Relaxed structures from a DFT study of V on Ti's site at the prismatic ⟨a⟩ edge dislocation in Ti (P63/mmc)

They can include metastable forms and reference structures, such as a clean host or a free molecule. Learned potentials proposed many of the starting structures, and made any amorphous part.

The defect in the dipole's cell (Ti647V), relaxed in PBEsol with the first 422 atoms held:
648
Lattice="39.0903 0 0 1.3669 30.2865 0 0 0 9.1859" pbc="T T T"
Ti 23.411 1.481 0.001
Ti 20.424 1.571 0.001
Ti 2.349 1.72 0.001
Ti 17.387 1.731 0.001
Ti 5.351 1.794 0.001
Ti 8.366 1.8 0.001
Ti 11.387 1.804 0.001
Ti 14.396 1.802 0.001
Ti 24.913 3.932 0.001
Ti 27.893 3.876 0.001
Ti 21.937 4.013 0.001
Ti 36.849 3.979 0.001
Ti 0.764 4.079 0.001
Ti 18.945 4.115 0.001
Ti 3.854 4.269 0.001
Ti 6.862 4.295 0.001
Ti 9.87 4.295 0.001
Ti 12.877 4.305 0.001
Ti 15.878 4.289 0.001
Ti 26.432 6.398 0.001
Ti 29.382 6.362 0.001
Ti 32.337 6.375 0.001
Ti 35.302 6.436 0.001
Ti 23.477 6.478 0.001
Ti 38.282 6.525 0.001
Ti 2.228 6.642 0.002
Ti 20.506 6.574 0.001
Ti 17.483 6.685 0.001
Ti 5.391 6.898 0.001
Ti 8.375 6.884 0.002
Ti 11.351 6.891 0.001
Ti 14.333 6.92 0.001
Ti 27.943 8.894 0.002
Ti 30.827 8.877 0.002
Ti 33.71 8.913 0.002
Ti 25.071 8.961 0.001
Ti 36.578 9 0.001
Ti 22.211 9.059 0.001
Ti 39.423 9.109 0.001
Ti 19.377 9.171 0.001
Ti 3.113 9.296 0.001
Ti 16.602 9.344 0.001
Ti 5.839 9.607 0.001
Ti 8.523 9.632 0
Ti 11.192 9.638 0.001
Ti 13.875 9.627 0
Ti 29.385 11.42 0.002
Ti 32.224 11.43 0.001
Ti 26.554 11.479 0.002
Ti 35.054 11.508 0.001
Ti 23.729 11.575 0.001
Ti 37.869 11.627 0.001
Ti 20.923 11.703 0.001
Ti 1.561 11.802 0.001
Ti 18.141 11.864 0.001
Ti 4.327 12.024 0.001
Ti 15.372 12.058 0
Ti 7.117 12.158 0
Ti 9.85 12.176 0
Ti 12.583 12.172 0
Ti 25.189 14.102 0.001
Ti 22.401 14.231 0.001
Ti 19.621 14.385 0.001
Ti 2.85 14.49 0
Ti 16.836 14.532 0
Ti 5.649 14.619 0
Ti 14.035 14.642 0
Ti 8.451 14.713 0
Ti 11.234 14.721 0
Ti 23.858 16.759 0.001
Ti 21.082 16.904 0.001
Ti 18.288 17.035 0.001
Ti 15.478 17.134 0
Ti 7.008 17.199 0
Ti 12.66 17.216 0
Ti 9.834 17.254 0
Ti 22.557 19.407 0.001
Ti 19.756 19.527 0.001
Ti 16.933 19.626 0.001
Ti 8.393 19.742 0
Ti 14.098 19.705 0
Ti 11.25 19.751 0
Ti 21.252 21.999 0.001
Ti 18.423 22.095 0.001
Ti 6.919 22.209 0
Ti 9.806 22.24 0
Ti 12.693 22.23 0
Ti 15.567 22.177 0
Ti 17.145 24.63 0.001
Ti 20.098 24.551 0.001
Ti 8.299 24.703 0.001
Ti 11.252 24.716 0.001
Ti 14.201 24.69 0
Ti 21.702 26.948 0.001
Ti 6.763 27.138 0.001
Ti 15.732 27.129 0.001
Ti 18.709 27.059 0.001
Ti 9.754 27.17 0.001
Ti 12.748 27.167 0.001
Ti 23.264 29.322 0.001
Ti 20.234 29.476 0.001
Ti 5.241 29.573 0.001
Ti 8.236 29.614 0.001
Ti 11.249 29.623 0.001
Ti 14.257 29.614 0.001
Ti 17.243 29.571 0.001
Ti 21.884 0.766 2.297
Ti 18.854 0.921 2.297
Ti 3.864 1.004 2.298
Ti 6.856 1.041 2.298
Ti 9.875 1.048 2.298
Ti 12.889 1.037 2.298
Ti 15.872 0.995 2.297
Ti 26.385 3.129 2.298
Ti 23.403 3.187 2.298
Ti 20.412 3.292 2.297
Ti 38.373 3.281 2.298
Ti 2.346 3.454 2.298
Ti 5.339 3.489 2.298
Ti 8.357 3.471 2.298
Ti 11.383 3.473 2.298
Ti 14.395 3.491 2.297
Ti 17.376 3.454 2.297
Ti 24.949 5.619 2.298
Ti 27.9 5.572 2.298
Ti 30.854 5.567 2.298
Ti 33.814 5.604 2.298
Ti 22 5.694 2.297
Ti 36.776 5.669 2.298
Ti 0.678 5.772 2.298
Ti 19.022 5.796 2.297
Ti 3.771 5.925 2.298
Ti 6.843 5.861 2.298
Ti 9.865 5.852 2.298
Ti 12.887 5.869 2.298
Ti 15.95 5.94 2.297
Ti 29.377 8.042 2.298
Ti 23.627 8.146 2.298
Ti 26.494 8.072 2.298
Ti 32.266 8.056 2.298
Ti 35.148 8.111 2.298
Ti 20.787 8.239 2.297
Ti 38.002 8.199 2.298
Ti 1.756 8.311 2.298
Ti 7.156 8.42 2.299
Ti 9.861 8.409 2.297
Ti 12.566 8.43 2.298
Ti 17.958 8.35 2.297
Ti 4.507 8.522 2.297
Ti 15.214 8.545 2.297
Ti 27.948 10.547 2.298
Ti 30.805 10.533 2.298
Ti 25.107 10.613 2.298
Ti 33.66 10.571 2.298
Ti 22.278 10.708 2.297
Ti 36.501 10.655 2.298
Ti 19.467 10.822 2.297
Ti 39.325 10.765 2.298
Ti 3.027 10.933 2.298
Ti 8.491 11.031 2.296
Ti 11.216 11.036 2.297
Ti 16.682 10.976 2.297
Ti 5.783 11.106 2.297
Ti 13.925 11.126 2.296
Ti 26.55 13.103 2.298
Ti 23.738 13.198 2.298
Ti 20.94 13.322 2.297
Ti 1.539 13.408 2.297
Ti 18.159 13.468 2.297
Ti 4.312 13.583 2.297
Ti 15.382 13.616 2.296
Ti 7.101 13.678 2.296
Ti 9.845 13.676 2.296
Ti 12.59 13.691 2.296
Ti 25.184 15.696 2.298
Ti 22.398 15.835 2.297
Ti 19.62 15.993 2.297
Ti 16.836 16.133 2.297
Ti 5.642 16.208 2.297
Ti 14.029 16.231 2.296
Ti 8.444 16.283 2.297
Ti 11.225 16.29 2.296
Ti 21.103 18.517 2.297
Ti 18.306 18.656 2.297
Ti 6.988 18.82 2.297
Ti 12.653 18.835 2.297
Ti 15.484 18.76 2.297
Ti 9.82 18.866 2.297
Ti 22.653 21.05 2.297
Ti 19.839 21.173 2.297
Ti 16.987 21.277 2.297
Ti 8.358 21.395 2.297
Ti 11.242 21.402 2.297
Ti 14.12 21.357 2.297
Ti 21.61 23.662 2.297
Ti 15.668 23.847 2.297
Ti 18.626 23.76 2.297
Ti 6.816 23.886 2.297
Ti 9.772 23.919 2.297
Ti 12.721 23.905 2.297
Ti 20.179 26.227 2.297
Ti 17.201 26.312 2.297
Ti 8.265 26.399 2.297
Ti 11.247 26.414 2.297
Ti 14.226 26.38 2.297
Ti 21.695 28.668 2.297
Ti 6.75 28.849 2.297
Ti 15.731 28.833 2.297
Ti 18.706 28.764 2.297
Ti 9.744 28.885 2.297
Ti 12.745 28.879 2.297
Ti 23.411 1.481 4.594
Ti 20.424 1.571 4.594
Ti 2.349 1.72 4.594
Ti 17.387 1.73 4.594
Ti 5.351 1.794 4.594
Ti 8.366 1.8 4.594
Ti 11.387 1.803 4.594
Ti 14.396 1.802 4.594
Ti 24.913 3.932 4.594
Ti 27.893 3.875 4.594
Ti 21.937 4.013 4.594
Ti 36.849 3.979 4.594
Ti 0.764 4.079 4.594
Ti 18.945 4.115 4.594
Ti 3.854 4.269 4.594
Ti 6.862 4.295 4.594
Ti 9.87 4.295 4.594
Ti 12.877 4.305 4.594
Ti 15.878 4.289 4.594
Ti 26.432 6.398 4.594
Ti 29.382 6.362 4.594
Ti 32.337 6.375 4.594
Ti 35.302 6.436 4.594
Ti 23.477 6.478 4.594
Ti 38.282 6.525 4.594
Ti 2.228 6.642 4.595
Ti 20.506 6.574 4.594
Ti 17.483 6.685 4.594
Ti 5.39 6.898 4.594
Ti 8.375 6.884 4.595
Ti 11.351 6.89 4.594
Ti 14.332 6.92 4.594
Ti 27.943 8.894 4.594
Ti 30.827 8.877 4.595
Ti 33.71 8.913 4.595
Ti 25.071 8.961 4.594
Ti 36.578 9 4.594
Ti 22.211 9.059 4.594
Ti 39.423 9.109 4.594
Ti 19.377 9.171 4.594
Ti 3.113 9.296 4.594
Ti 16.602 9.344 4.594
Ti 5.839 9.607 4.594
Ti 8.523 9.632 4.593
Ti 11.192 9.638 4.594
Ti 13.875 9.628 4.593
Ti 29.385 11.419 4.595
Ti 32.224 11.43 4.594
Ti 26.554 11.479 4.594
Ti 35.054 11.508 4.594
Ti 23.729 11.575 4.594
Ti 37.869 11.626 4.594
Ti 20.923 11.703 4.594
Ti 1.561 11.802 4.594
Ti 18.142 11.864 4.594
Ti 4.327 12.024 4.593
Ti 15.372 12.058 4.593
Ti 7.117 12.158 4.593
Ti 9.85 12.176 4.593
Ti 12.583 12.172 4.593
Ti 25.189 14.102 4.594
Ti 22.401 14.23 4.594
Ti 19.621 14.385 4.594
Ti 2.85 14.49 4.593
Ti 16.836 14.532 4.593
Ti 5.649 14.619 4.593
Ti 14.035 14.642 4.593
Ti 8.451 14.714 4.593
Ti 11.234 14.721 4.593
Ti 23.858 16.759 4.594
Ti 21.082 16.904 4.594
Ti 18.288 17.035 4.594
Ti 15.478 17.134 4.593
Ti 7.008 17.199 4.593
Ti 12.66 17.216 4.593
Ti 9.834 17.254 4.593
Ti 22.557 19.407 4.594
Ti 19.756 19.527 4.594
Ti 16.933 19.626 4.593
Ti 8.393 19.742 4.593
Ti 14.098 19.705 4.593
Ti 11.25 19.751 4.593
Ti 21.252 21.999 4.594
Ti 18.423 22.095 4.593
Ti 6.919 22.209 4.593
Ti 9.806 22.24 4.593
Ti 12.693 22.23 4.593
Ti 15.567 22.177 4.593
Ti 17.145 24.63 4.593
Ti 20.098 24.551 4.594
Ti 8.299 24.703 4.593
Ti 11.252 24.716 4.593
Ti 14.201 24.69 4.593
Ti 21.702 26.948 4.594
Ti 6.763 27.138 4.594
Ti 15.732 27.129 4.594
Ti 18.709 27.059 4.594
Ti 9.754 27.17 4.594
Ti 12.748 27.167 4.594
Ti 23.264 29.322 4.594
Ti 20.234 29.476 4.594
Ti 5.241 29.573 4.594
Ti 8.236 29.614 4.594
Ti 11.249 29.623 4.594
Ti 14.257 29.615 4.594
Ti 17.243 29.571 4.594
Ti 21.884 0.766 6.89
Ti 18.854 0.92 6.89
Ti 3.864 1.004 6.89
Ti 6.856 1.041 6.891
Ti 9.875 1.048 6.891
Ti 12.889 1.037 6.89
Ti 15.872 0.995 6.89
Ti 26.385 3.129 6.891
Ti 23.403 3.187 6.89
Ti 20.412 3.292 6.89
Ti 38.373 3.281 6.891
Ti 2.346 3.454 6.891
Ti 5.339 3.489 6.891
Ti 8.357 3.471 6.891
Ti 11.383 3.473 6.891
Ti 14.395 3.491 6.89
Ti 17.376 3.454 6.89
Ti 24.949 5.619 6.891
Ti 27.901 5.572 6.891
Ti 30.854 5.567 6.891
Ti 33.814 5.604 6.891
Ti 22 5.694 6.89
Ti 36.776 5.669 6.891
Ti 0.678 5.773 6.891
Ti 19.022 5.796 6.89
Ti 3.771 5.925 6.891
Ti 6.843 5.861 6.89
Ti 9.865 5.852 6.891
Ti 12.887 5.869 6.891
Ti 15.95 5.94 6.89
Ti 29.377 8.042 6.891
Ti 23.627 8.146 6.891
Ti 26.494 8.072 6.891
Ti 32.266 8.056 6.891
Ti 35.148 8.111 6.891
Ti 20.787 8.239 6.89
Ti 38.002 8.199 6.891
Ti 1.756 8.311 6.891
Ti 7.156 8.42 6.893
Ti 9.861 8.409 6.89
Ti 12.566 8.43 6.89
Ti 17.958 8.35 6.89
Ti 4.507 8.522 6.89
Ti 15.214 8.545 6.89
Ti 27.948 10.547 6.891
Ti 30.805 10.533 6.891
Ti 25.107 10.613 6.891
Ti 33.66 10.571 6.891
Ti 22.278 10.708 6.89
Ti 36.501 10.655 6.891
Ti 19.467 10.822 6.89
Ti 39.325 10.765 6.891
Ti 3.027 10.933 6.891
Ti 8.491 11.031 6.889
Ti 11.216 11.037 6.89
Ti 16.682 10.977 6.89
Ti 5.783 11.106 6.89
Ti 13.925 11.126 6.889
Ti 26.55 13.103 6.891
Ti 23.738 13.198 6.891
Ti 20.94 13.322 6.89
Ti 1.539 13.408 6.89
Ti 18.159 13.468 6.89
Ti 4.312 13.583 6.89
Ti 15.382 13.616 6.889
Ti 7.101 13.678 6.889
Ti 9.845 13.676 6.89
Ti 12.59 13.691 6.889
Ti 25.184 15.696 6.891
Ti 22.398 15.835 6.89
Ti 19.62 15.993 6.89
Ti 16.835 16.133 6.89
Ti 5.642 16.209 6.89
Ti 14.029 16.231 6.89
Ti 8.444 16.283 6.89
Ti 11.226 16.29 6.89
Ti 21.103 18.517 6.89
Ti 18.306 18.656 6.89
Ti 6.988 18.82 6.89
Ti 12.653 18.835 6.89
Ti 15.484 18.76 6.89
Ti 9.82 18.866 6.89
Ti 22.653 21.05 6.89
Ti 19.839 21.173 6.89
Ti 16.987 21.277 6.89
Ti 8.358 21.395 6.89
Ti 11.242 21.402 6.89
Ti 14.12 21.357 6.89
Ti 21.61 23.662 6.89
Ti 15.668 23.847 6.89
Ti 18.626 23.76 6.89
Ti 6.816 23.886 6.89
Ti 9.772 23.919 6.89
Ti 12.721 23.905 6.89
Ti 20.179 26.227 6.89
Ti 17.201 26.312 6.89
Ti 8.265 26.399 6.89
Ti 11.247 26.414 6.89
Ti 14.226 26.38 6.89
Ti 21.695 28.668 6.89
Ti 6.75 28.849 6.89
Ti 15.731 28.832 6.89
Ti 18.706 28.764 6.89
Ti 9.744 28.885 6.89
Ti 12.745 28.879 6.89
Ti 26.395 1.414 0
Ti 29.386 1.389 0.005
Ti 32.384 1.409 0.001
Ti 35.376 1.465 -0.001
Ti 38.38 1.554 0.003
Ti 30.873 3.868 -0.001
Ti 33.86 3.909 0.004
Ti 27.993 14.011 0.002
Ti 30.796 13.982 0.002
Ti 36.38 14.151 0.003
Ti 39.161 14.313 0.001
Ti 26.632 16.624 0.003
Ti 32.159 16.603 0.003
Ti 37.687 16.821 0.004
Ti 1.383 16.982 0.003
Ti 28.065 19.148 0.005
Ti 30.766 19.21 0.012
Ti 36.205 19.306 0.026
Ti 2.711 19.583 0
Ti 5.546 19.678 0.002
Ti 26.77 21.738 0.006
Ti 29.404 21.846 0.001
Ti 24.058 21.886 0
Ti 37.468 21.909 0.001
Ti 1.193 22.038 0.008
Ti 26.224 24.342 0
Ti 35.355 24.395 0.023
Ti 23.09 24.453 0.002
Ti 2.374 24.575 0.001
Ti 5.341 24.654 0.003
Ti 30.783 26.776 0.014
Ti 33.796 26.791 0.003
Ti 39.85 26.957 0.003
Ti 29.256 29.216 0.004
Ti 26.252 29.253 0.003
Ti 35.275 29.253 0.011
Ti 2.234 29.474 0.001
Ti 32.069 21.83 0.055
Ti 27.874 0.65 2.298
Ti 30.891 0.648 2.298
Ti 24.876 0.684 2.297
Ti 33.897 0.695 2.298
Ti 36.902 0.773 2.298
Ti 0.868 0.93 2.298
Ti 29.379 3.105 2.298
Ti 32.369 3.124 2.298
Ti 35.369 3.179 2.298
Ti 29.377 13.043 2.298
Ti 32.21 13.049 2.298
Ti 35.032 13.132 2.298
Ti 37.842 13.252 2.298
Ti 27.984 15.593 2.298
Ti 30.788 15.556 2.298
Ti 33.581 15.608 2.297
Ti 36.374 15.748 2.297
Ti 39.154 15.914 2.297
Ti 2.841 16.089 2.297
Ti 29.412 18.079 2.297
Ti 32.164 18.109 2.297
Ti 26.636 18.163 2.298
Ti 34.881 18.212 2.297
Ti 23.874 18.343 2.297
Ti 37.667 18.425 2.297
Ti 1.344 18.606 2.297
Ti 4.157 18.727 2.297
Ti 28.097 20.616 2.298
Ti 30.753 20.632 2.297
Ti 33.437 20.626 2.297
Ti 25.396 20.85 2.297
Ti 36.06 20.964 2.297
Ti 38.858 21.096 2.297
Ti 2.615 21.238 2.297
Ti 5.478 21.336 2.297
Ti 27.798 23.347 2.298
Ti 30.783 23.399 2.298
Ti 33.763 23.371 2.297
Ti 24.662 23.551 2.298
Ti 36.946 23.595 2.297
Ti 39.936 23.718 2.297
Ti 3.845 23.806 2.297
Ti 32.295 25.93 2.297
Ti 26.248 25.978 2.298
Ti 29.245 25.97 2.298
Ti 35.305 26.043 2.297
Ti 23.177 26.125 2.297
Ti 38.356 26.142 2.297
Ti 2.293 26.266 2.297
Ti 5.277 26.345 2.297
Ti 24.733 28.514 2.297
Ti 27.737 28.465 2.297
Ti 30.771 28.464 2.298
Ti 33.759 28.477 2.298
Ti 36.807 28.539 2.297
Ti 39.845 28.693 2.297
Ti 3.763 28.785 2.297
Ti 32.068 21.829 4.545
Ti 26.394 1.414 4.596
Ti 29.386 1.389 4.591
Ti 32.384 1.409 4.595
Ti 35.376 1.465 4.596
Ti 38.38 1.554 4.592
Ti 30.873 3.868 4.596
Ti 33.86 3.909 4.592
Ti 27.993 14.011 4.594
Ti 30.796 13.982 4.594
Ti 33.586 14.038 4.596
Ti 36.38 14.151 4.592
Ti 39.161 14.313 4.594
Ti 26.632 16.624 4.593
Ti 29.409 16.564 4.597
Ti 32.159 16.602 4.592
Ti 34.912 16.675 4.598
Ti 37.687 16.82 4.59
Ti 1.382 16.983 4.591
Ti 4.19 17.101 4.595
Ti 28.065 19.148 4.591
Ti 30.766 19.209 4.582
Ti 25.329 19.261 4.597
Ti 33.484 19.255 4.643
Ti 36.206 19.307 4.568
Ti 38.985 19.458 4.603
Ti 2.711 19.583 4.594
Ti 5.546 19.678 4.592
Ti 26.77 21.738 4.587
Ti 29.404 21.846 4.593
Ti 24.058 21.886 4.595
Ti 37.468 21.91 4.594
Ti 1.193 22.038 4.586
Ti 4.045 22.137 4.596
Ti 26.224 24.342 4.595
Ti 29.284 24.405 4.601
Ti 32.351 24.375 4.647
Ti 35.355 24.395 4.571
Ti 23.09 24.453 4.593
Ti 38.466 24.467 4.615
Ti 2.374 24.575 4.593
Ti 5.341 24.654 4.591
Ti 24.746 26.786 4.597
Ti 27.747 26.78 4.599
Ti 30.784 26.776 4.581
Ti 33.796 26.791 4.592
Ti 36.812 26.814 4.6
Ti 39.85 26.957 4.591
Ti 3.771 27.071 4.597
Ti 29.256 29.216 4.591
Ti 32.269 29.225 4.604
Ti 26.253 29.253 4.593
Ti 35.275 29.253 4.584
Ti 38.278 29.327 4.598
Ti 2.234 29.474 4.595
Ti 34.741 21.891 4.711
Ti 27.883 0.647 6.891
Ti 24.876 0.681 6.891
Ti 30.885 0.66 6.891
Ti 33.895 0.683 6.891
Ti 36.909 0.777 6.891
Ti 0.863 0.931 6.891
Ti 29.376 3.102 6.891
Ti 32.378 3.125 6.891
Ti 35.365 3.181 6.891
Ti 29.376 13.043 6.891
Ti 32.21 13.05 6.891
Ti 35.033 13.134 6.891
Ti 37.841 13.252 6.89
Ti 27.982 15.59 6.891
Ti 30.791 15.555 6.891
Ti 33.581 15.621 6.891
Ti 36.375 15.74 6.89
Ti 39.155 15.915 6.89
Ti 2.84 16.086 6.89
Ti 29.409 18.081 6.89
Ti 32.135 18.11 6.89
Ti 26.639 18.159 6.891
Ti 34.913 18.22 6.89
Ti 23.873 18.345 6.89
Ti 37.659 18.395 6.89
Ti 1.354 18.593 6.89
Ti 4.161 18.732 6.89
Ti 28.091 20.603 6.891
Ti 30.739 20.585 6.889
Ti 36.117 20.829 6.891
Ti 25.402 20.864 6.89
Ti 33.354 20.883 6.891
Ti 38.878 21.116 6.89
Ti 2.611 21.239 6.89
Ti 5.48 21.333 6.89
Ti 27.811 23.333 6.891
Ti 30.799 23.334 6.89
V 33.899 23.518 6.889
Ti 36.805 23.546 6.89
Ti 24.657 23.557 6.891
Ti 39.955 23.696 6.89
Ti 3.853 23.814 6.89
Ti 26.26 25.971 6.891
Ti 29.277 25.963 6.89
Ti 32.28 25.988 6.89
Ti 35.275 25.99 6.89
Ti 23.174 26.124 6.89
Ti 38.357 26.149 6.89
Ti 2.281 26.261 6.89
Ti 5.28 26.343 6.89
Ti 24.738 28.515 6.89
Ti 27.737 28.471 6.891
Ti 30.754 28.454 6.891
Ti 33.792 28.48 6.89
Ti 36.787 28.542 6.891
Ti 39.844 28.684 6.89
Ti 3.763 28.787 6.89
Ti 33.484 19.254 9.138
Ti 34.741 21.891 9.071
Ti 32.351 24.375 9.133
Ti 33.586 14.038 9.185
Ti 29.409 16.564 9.185
Ti 34.913 16.675 9.183
Ti 4.19 17.101 9.185
Ti 25.329 19.261 9.184
Ti 38.985 19.458 9.177
Ti 4.045 22.137 9.184
Ti 29.285 24.405 9.18
Ti 38.466 24.467 9.165
Ti 24.746 26.786 9.184
Ti 27.748 26.78 9.182
Ti 36.812 26.814 9.181
Ti 3.771 27.071 9.184
Ti 32.269 29.225 9.177
Ti 38.278 29.327 9.183
